Relaxed point defects in KSbO2 (C2/c)

Each is one defect in a periodic cell, named by the atoms that it adds and removes. Nearby atoms may have rearranged, and its site needn't be the most stable one. Unless it was free, the lattice is the bulk crystal's, which may come from another functional.

K in place of one O atom (K13O23Sb12, charge +2, atomic moments summing to 0.5 μB), loosely relaxed in r2SCAN:
48
Lattice="-3.1863 8.3209 4.604 -3.1863 -8.3209 4.604 8.6354 4.1604 4.5768" pbc="T T T"
K 1.635 -1.19 3.404
O -0.918 0.208 3.387
K 5.424 2.981 3.39
Sb 1.559 3.547 3.401
O 3.949 0.383 3.61
O -0.013 4.725 3.569
Sb -0.054 -3.577 5.493
O 1.58 4.171 5.557
O -2.505 7.829 5.628
Sb 3.871 0.806 5.712
Sb 7.827 4.92 5.737
K -3.941 5.149 5.717
K 3.928 5.393 5.667
O -1.465 3.541 5.819
O 6.279 3.619 5.845
Sb -0.178 5.04 5.763
O -1.65 -4.683 5.869
K -0.548 -0.564 5.921
O 2.298 -0.417 5.874
Sb -3.935 0.754 5.868
K 0.694 1.832 5.903
O 2.352 7.884 5.958
O -0.131 -3.536 7.691
Sb 6.113 3.249 7.791
O 3.745 0.507 7.854
Sb -1.597 3.095 7.948
O -0.192 4.499 7.862
O 3.829 8.769 7.87
K 6.11 -1.224 8.005
O -4.119 0.408 7.991
K 6.22 7.12 8.008
Sb 2.305 -0.832 8.051
K 2.343 3.26 8.096
O -3.248 4.164 8.059
Sb 2.324 7.492 8.071
O 0.679 0.299 8.165
O 4.745 4.57 8.214
O 4.654 -3.749 8.254
K -1.88 -1.178 8.413
O -1.763 3.461 10.099
O 2.207 -0.435 10.16
O 2.226 7.912 10.21
Sb 0.678 0.812 10.342
K 4.515 1.038 10.319
K -3.32 1.119 10.44
K 0.613 5.255 10.351
O 3.077 3.812 10.534
Sb 2.99 3.313 12.669

K in place of one Sb atom (K13O24Sb11, charge -2), loosely relaxed in r2SCAN:
48
Lattice="-3.1863 8.3209 4.604 -3.1863 -8.3209 4.604 8.6354 4.1604 4.5768" pbc="T T T"
K 1.359 -1.025 3.406
O -0.924 0.522 3.513
K 5.664 3.137 3.451
Sb 1.544 3.278 3.492
O -0.001 -3.788 3.591
O 3.965 0.428 3.559
K -2.432 2.964 3.569
O 0.01 4.515 3.601
O -2.192 7.683 5.514
O 1.468 3.681 5.601
Sb -0.113 -3.401 5.728
Sb 3.863 0.821 5.691
K 7.823 5.523 5.726
K -3.976 -2.849 5.763
O -2.49 -0.434 5.769
Sb -0.037 4.98 5.765
K 3.953 5.204 5.752
O -1.605 -4.701 5.894
O 2.379 -0.502 5.879
K -0.145 1.09 5.852
O -1.575 3.758 5.931
O 2.418 7.878 5.901
O 6.038 3.494 5.97
O -0.156 -3.757 7.889
K 6.284 -1.177 7.918
O 3.835 0.389 7.873
O -4.095 0.502 7.886
Sb 6.287 3.376 7.93
O -0.107 4.585 7.893
O 3.867 8.701 7.895
Sb 2.336 -0.889 7.992
K 2.398 2.991 7.994
Sb 2.308 7.497 8.037
K -1.714 -1.156 8.114
Sb -1.63 3.333 8.056
Sb -5.616 -0.774 8.16
O 0.823 0.356 8.22
O 4.755 4.636 8.199
O 2.301 -0.543 10.204
O -1.724 3.728 10.196
O 2.232 7.942 10.154
K -3.272 1.073 10.327
O 3.161 3.713 10.332
Sb 4.647 4.962 10.332
K 0.799 5.286 10.251
K 4.646 9.622 10.333
Sb 0.805 0.753 10.37
O 1.583 4.676 12.573

K in place of one Sb atom (K13O24Sb11, charge -1, atomic moments summing to 0.7 μB), loosely relaxed in r2SCAN:
48
Lattice="-3.1863 8.3209 4.604 -3.1863 -8.3209 4.604 8.6354 4.1604 4.5768" pbc="T T T"
K 1.367 -1.039 3.376
O -0.935 0.494 3.487
K 5.61 3.121 3.457
Sb 1.528 3.283 3.492
O 0.015 -3.761 3.598
O 3.963 0.417 3.55
K -2.417 2.962 3.563
O -0.007 4.53 3.609
O -2.245 7.53 5.389
O 1.46 3.663 5.604
Sb -0.103 -3.397 5.74
K -3.901 -2.918 5.727
Sb -3.934 0.806 5.741
Sb 3.847 0.832 5.682
K 7.758 5.543 5.716
O -2.452 -0.404 5.83
K -0.11 1.077 5.836
Sb -0.036 4.962 5.776
K 3.925 5.177 5.779
O -1.608 -4.691 5.894
O 2.376 -0.505 5.869
O -1.587 3.75 5.932
O 2.434 7.895 5.911
O 6.029 3.482 5.979
O -0.156 -3.775 7.899
K 6.291 -1.071 7.906
O 3.832 0.409 7.86
O -4.093 0.611 7.913
Sb 6.297 3.329 7.916
O -0.098 4.544 7.895
O 3.893 8.725 7.89
Sb 2.341 -0.877 7.99
K 2.354 2.988 8.047
Sb 2.329 7.515 8.043
K -1.643 -1.185 8.141
Sb -1.643 3.321 8.055
O 0.828 0.362 8.226
O 4.707 4.524 8.26
O 2.236 7.971 10.146
O 2.322 -0.539 10.203
O -1.732 3.71 10.2
K 0.687 5.365 10.221
K -3.218 1.101 10.345
K 4.635 9.574 10.324
Sb 0.824 0.758 10.363
O 3.228 3.612 10.502
O 1.531 4.74 12.53
Sb 3.016 3.559 12.635

Sb in place of one O atom (K12O23Sb13, charge +1), loosely relaxed in r2SCAN:
48
Lattice="-3.1863 8.3209 4.604 -3.1863 -8.3209 4.604 8.6354 4.1604 4.5768" pbc="T T T"
Sb -0.78 0.793 1.149
K -2.326 -5.345 3.407
K 5.501 2.992 3.397
Sb 1.529 3.342 3.413
K 1.576 -1.108 3.478
O -1.083 0.418 3.53
K -2.262 3.051 3.48
O 3.963 0.617 3.638
O 0.06 4.647 3.567
O 1.528 3.828 5.566
K 3.959 5.244 5.621
O -2.449 7.892 5.64
Sb -0.072 -3.401 5.682
K 0.347 1.243 5.711
Sb -0.005 5.074 5.746
K -3.908 5.187 5.704
Sb 3.982 0.811 5.784
O -1.589 -4.662 5.878
O 2.45 -0.427 5.926
O 6.413 3.568 5.904
O -1.493 3.792 5.906
O 2.331 8.066 5.86
Sb -2.665 0.475 6.425
O -0.067 -3.828 7.831
O 3.92 0.368 7.933
Sb 6.216 3.186 7.919
O 4.504 4.238 7.908
O -0.083 4.775 7.872
Sb 2.182 7.565 7.933
O 3.855 8.642 7.87
O -3.992 0.321 8.008
K 2.092 2.845 7.96
Sb -1.506 3.379 8.038
Sb 2.381 -0.857 8.076
O 0.86 0.389 8.22
O -3.157 4.487 8.181
O 4.757 -3.654 8.252
K -1.258 -1.486 8.293
Sb 3.785 5.171 9.539
O 2.261 7.841 10.138
O 2.26 -0.522 10.214
O -1.677 3.765 10.194
K 4.637 1.097 10.346
Sb 0.798 0.813 10.376
K -3.192 1.198 10.356
K 0.524 5.346 10.403
O 2.818 3.724 10.5
Sb 3.029 3.334 12.608

Sb in place of one O atom (K12O23Sb13, charge +3), loosely relaxed in r2SCAN:
48
Lattice="-3.1863 8.3209 4.604 -3.1863 -8.3209 4.604 8.6354 4.1604 4.5768" pbc="T T T"
O -0.714 0.814 3.048
K 1.61 -1.019 3.422
K 5.436 2.976 3.38
Sb 1.589 3.337 3.625
O -0.023 -3.628 3.716
O 3.952 0.536 3.704
O -0.011 4.469 3.651
Sb 7.984 4.977 5.322
Sb -2.378 -1.737 5.421
O -2.434 7.795 5.43
O 1.546 -4.315 5.646
O 1.498 3.865 5.671
K 3.802 5.363 5.737
Sb -0.199 -3.535 5.763
Sb 3.89 0.843 5.823
K 0.047 1.288 5.773
O 6.418 3.702 5.779
Sb -0.085 5.052 5.772
K -3.971 5.332 5.77
O 2.294 -0.346 5.883
Sb -3.892 0.881 5.901
O -1.508 -4.936 5.954
O -1.596 3.775 6.006
O 2.282 8.161 6.005
Sb 6.402 3.826 7.706
O -0.264 -3.514 7.798
O 3.787 0.266 7.925
O -4.043 0.42 7.899
O -0.126 4.744 7.896
O 3.849 8.878 7.93
K 6.286 -1.052 7.954
Sb 2.144 -0.843 7.959
K 2.334 3.038 8.09
Sb -1.593 3.467 8.104
Sb 2.31 7.633 8.08
O 0.725 0.514 8.204
O 4.84 4.811 8.164
K 6.065 7.339 8.196
K -1.584 -1.028 8.387
O 1.997 -0.644 10.183
O 2.27 7.962 10.222
K 0.743 5.434 10.314
K 4.439 -0.044 10.447
Sb 0.758 0.87 10.375
K -3.28 1.062 10.411
O 3.167 3.941 10.42
Sb 3.138 3.189 12.464
O 1.512 4.315 12.603

Sb in place of one O atom (K12O23Sb13, charge -1), loosely relaxed in r2SCAN:
48
Lattice="-3.1863 8.3209 4.604 -3.1863 -8.3209 4.604 8.6354 4.1604 4.5768" pbc="T T T"
O -0.925 0.551 2.916
K -2.283 -5.272 3.403
K 5.527 2.97 3.426
K 1.318 -1.059 3.487
K -2.403 2.848 3.489
Sb 1.6 3.323 3.503
O 3.979 0.464 3.651
O 0.029 4.512 3.683
O 6.128 4.332 5.518
Sb 7.885 5.199 5.485
O -2.566 7.892 5.486
Sb -1.802 -1.016 5.585
O 1.54 3.822 5.666
K 3.779 5.459 5.742
Sb 0.102 -3.483 5.808
Sb 3.902 0.857 5.788
K 0.276 1.383 5.827
Sb -0.101 4.9 5.838
K -3.81 5.194 5.752
O 2.386 -0.42 5.901
O -1.559 3.596 5.9
O -1.45 -4.727 5.986
O 2.395 8.028 6.024
Sb 6.173 3.375 7.45
O 3.832 0.384 7.903
O -4.095 0.451 7.903
O -0.134 4.428 7.923
O -0.056 -3.774 7.959
Sb 2.263 -0.826 8.03
O 4.661 4.518 8.042
O 3.907 8.738 7.973
K 2.359 3.009 8.065
Sb -1.651 3.151 8.077
Sb 2.335 7.55 8.124
O -3.125 4.455 8.224
O 0.837 0.521 8.28
K -1.814 -1.236 8.568
O 2.205 -0.518 10.235
O -1.682 3.398 10.185
O 2.271 7.972 10.225
Sb 4.684 4.87 10.267
K 0.689 5.325 10.275
K 4.566 0.758 10.42
Sb 0.806 0.854 10.429
K -3.319 1.082 10.415
O 3.088 3.693 10.445
Sb 3.042 3.333 12.555
O 1.553 4.618 12.614

Sb in place of one O atom (K12O23Sb13, charge +2, atomic moments summing to 0.6 μB), loosely relaxed in r2SCAN:
48
Lattice="-3.1863 8.3209 4.604 -3.1863 -8.3209 4.604 8.6354 4.1604 4.5768" pbc="T T T"
Sb -0.773 0.774 1.126
K -2.374 -5.312 3.446
K 1.616 -1.124 3.436
O -0.936 0.387 3.392
K -2.263 3.034 3.418
K 5.487 2.974 3.388
Sb 1.519 3.342 3.394
O 0.022 -3.686 3.572
O 0.035 4.633 3.587
O 3.96 0.607 3.653
O 1.525 3.771 5.546
O -2.445 7.871 5.602
Sb -0.082 -3.341 5.72
K 0.369 1.157 5.66
Sb -0.014 4.997 5.736
K 3.959 5.186 5.659
Sb 4.002 0.76 5.79
O 2.282 8.113 5.829
O -1.625 -4.56 5.87
O 2.462 -0.465 5.912
O 6.42 3.518 5.89
O -1.505 3.692 5.921
Sb -2.699 0.846 6.702
O -0.076 -3.82 7.834
O 3.844 8.602 7.833
O 3.915 0.325 7.937
Sb 6.316 3.197 7.864
O -0.061 4.638 7.882
Sb 2.154 7.558 7.879
K 2.168 2.84 7.965
O 4.685 4.32 8.034
Sb 2.354 -0.876 8.067
O -4.017 0.377 8.13
Sb -1.608 3.428 8.05
O 4.717 -3.734 8.227
O 0.844 0.396 8.198
K -1.312 -1.471 8.278
Sb 3.773 5.293 9.541
O 2.265 7.765 10.118
O 2.23 -0.544 10.192
O -1.741 3.733 10.161
K 4.706 9.306 10.227
Sb 0.786 0.807 10.348
K 4.597 1.111 10.343
K -3.225 1.243 10.442
K 0.52 5.296 10.407
O 2.962 3.786 10.514
Sb 3.04 3.324 12.635

Sb in place of one K atom (K11O24Sb13, charge +2), loosely relaxed in r2SCAN:
48
Lattice="-3.1863 8.3209 4.604 -3.1863 -8.3209 4.604 8.6354 4.1604 4.5768" pbc="T T T"
O 0.736 -0.331 1.111
O -0.888 0.561 3.247
K -2.309 -5.402 3.401
K 5.455 3.191 3.399
Sb 1.475 3.385 3.361
O -0.113 4.599 3.448
K 1.528 -1.078 3.526
Sb -2.329 -0.781 3.457
O -0.019 -3.768 3.583
O 3.99 0.433 3.557
O 1.389 3.857 5.488
O -2.36 -0.218 5.565
Sb 3.972 0.902 5.555
Sb -0.13 -3.316 5.682
Sb -0.168 5.045 5.656
Sb 7.77 5.03 5.725
K 3.82 5.238 5.69
O -1.528 -4.702 5.841
K -0.072 1.244 5.755
O -1.614 3.73 5.91
O 6.314 3.709 5.888
O 2.569 7.886 5.895
O 2.51 -0.368 6.038
O -0.204 -3.653 7.828
O -4.114 0.228 7.84
O -0.152 4.782 7.815
K 2.191 3.138 7.875
O 3.826 8.884 7.914
K -1.609 -1.105 8.013
Sb 2.396 7.528 8.012
Sb 2.369 -0.678 8.053
O 3.881 0.633 8.144
Sb -1.589 3.433 8.071
O 4.681 4.493 8.141
K 6.166 7.13 8.127
O 0.9 0.564 8.317
Sb -5.567 -0.962 8.391
Sb 4.325 1.093 10.132
O -1.659 3.919 10.175
O 2.253 7.95 10.19
K -3.214 1.167 10.294
O 3.469 2.922 10.28
Sb 4.492 4.7 10.278
K 0.702 5.35 10.332
O 2.554 0.136 10.412
Sb 0.696 1.04 10.426
K 4.581 9.437 10.413
O 1.573 4.463 12.77

One K vacancy (K25O52Sb26, charge -1), loosely relaxed in r2SCAN:
103
Lattice="-3.9406 -12.4813 0.009 -12.5759 0 -4.5678 6.3727 -8.3209 -9.2079" pbc="T T T"
O -5.47 -8.745 -12.794
K -6.999 -19.661 -12.652
Sb -6.992 -15.851 -12.584
K -6.97 -11.297 -12.612
Sb -6.996 -7.498 -12.634
O -4.575 -12.904 -12.467
O -8.39 -17.216 -12.401
O -3.123 -12.058 -10.47
O -7.048 -7.885 -10.484
O 0.802 -7.889 -10.5
Sb -0.756 -17.48 -10.373
O -7.007 -16.231 -10.433
K -8.68 -13.657 -10.382
K -4.652 -17.783 -10.333
Sb -8.544 -17.465 -10.27
K -0.63 -13.664 -10.255
Sb -4.649 -13.305 -10.326
K -4.663 -9.439 -10.337
Sb -8.593 -9.105 -10.316
Sb -0.727 -9.131 -10.339
O -2.298 -16.25 -10.215
O -6.181 -12.066 -10.177
O 1.703 -11.992 -10.161
O -2.256 -7.89 -10.196
O -10.022 -16.176 -10.109
O -0.91 -17.225 -8.246
O -12.601 -12.863 -8.181
O -4.728 -12.908 -8.18
O 3.217 -12.695 -8.178
O -8.657 -8.69 -8.178
O -0.799 -8.725 -8.195
O -8.609 -17.048 -8.097
Sb -2.318 -15.869 -8.065
Sb -10.133 -15.804 -7.991
K -6.243 -15.493 -7.997
Sb -6.263 -11.67 -8.045
Sb 1.631 -11.524 -8.035
K -10.201 -11.326 -8.03
K -2.343 -11.3 -8.033
Sb -2.33 -7.485 -8.044
Sb -10.182 -7.438 -8.048
K 1.628 -7.201 -8.037
K -6.259 -7.143 -8.037
O -3.887 -17.054 -7.866
O -7.792 -12.91 -7.89
O 0.049 -12.699 -7.884
O -11.718 -8.673 -7.874
O -3.846 -8.738 -7.885
O 4.053 -8.74 -7.896
O -7.738 -4.557 -7.866
K 0.215 -17.536 -5.897
O -2.374 -16.213 -5.899
O -6.326 -12.056 -5.893
O -14.195 -12.028 -5.872
O 1.562 -11.967 -5.908
O -2.394 -7.866 -5.889
O -10.251 -7.826 -5.892
Sb 0.034 -13.224 -5.817
K -7.858 -9.453 -5.757
O -6.3 -3.721 -5.841
K -11.788 -13.609 -5.739
K -3.884 -13.618 -5.734
Sb -7.854 -13.298 -5.737
K 0.015 -9.409 -5.732
Sb -11.762 -9.088 -5.73
Sb -3.919 -9.115 -5.726
K -11.785 -5.281 -5.698
K -3.893 -5.291 -5.679
Sb -7.824 -4.963 -5.717
Sb 0.04 -4.973 -5.729
O -9.38 -12.053 -5.582
O -1.507 -11.997 -5.587
O -5.452 -7.885 -5.603
O 2.456 -7.862 -5.604
O -9.351 -3.72 -5.557
O -1.493 -3.74 -5.556
O -13.312 -7.877 -5.542
O -7.913 -12.9 -3.59
O -11.786 -8.702 -3.582
O -4.003 -8.713 -3.584
O -7.894 -4.595 -3.552
O -0.01 -4.575 -3.581
K -1.517 -15.499 -3.459
Sb -9.443 -11.661 -3.432
Sb -1.549 -11.626 -3.441
K -5.486 -11.323 -3.442
Sb -5.555 -7.487 -3.443
K -9.423 -7.157 -3.437
K -1.591 -7.167 -3.409
Sb -9.412 -3.345 -3.401
Sb -1.554 -3.349 -3.401
K -5.488 -3.031 -3.401
O -10.965 -12.913 -3.277
O -3.085 -12.868 -3.298
O -7.068 -8.746 -3.337
O -3.076 -4.591 -3.231
O -5.657 -7.863 -1.327
O -1.594 -3.722 -1.27
Sb -3.141 -13.275 -1.166
K -3.129 -1.111 -1.148
O -4.689 -12.061 -0.993
K -3.298 -9.22 -0.992
Sb -3.148 -4.937 -1.026
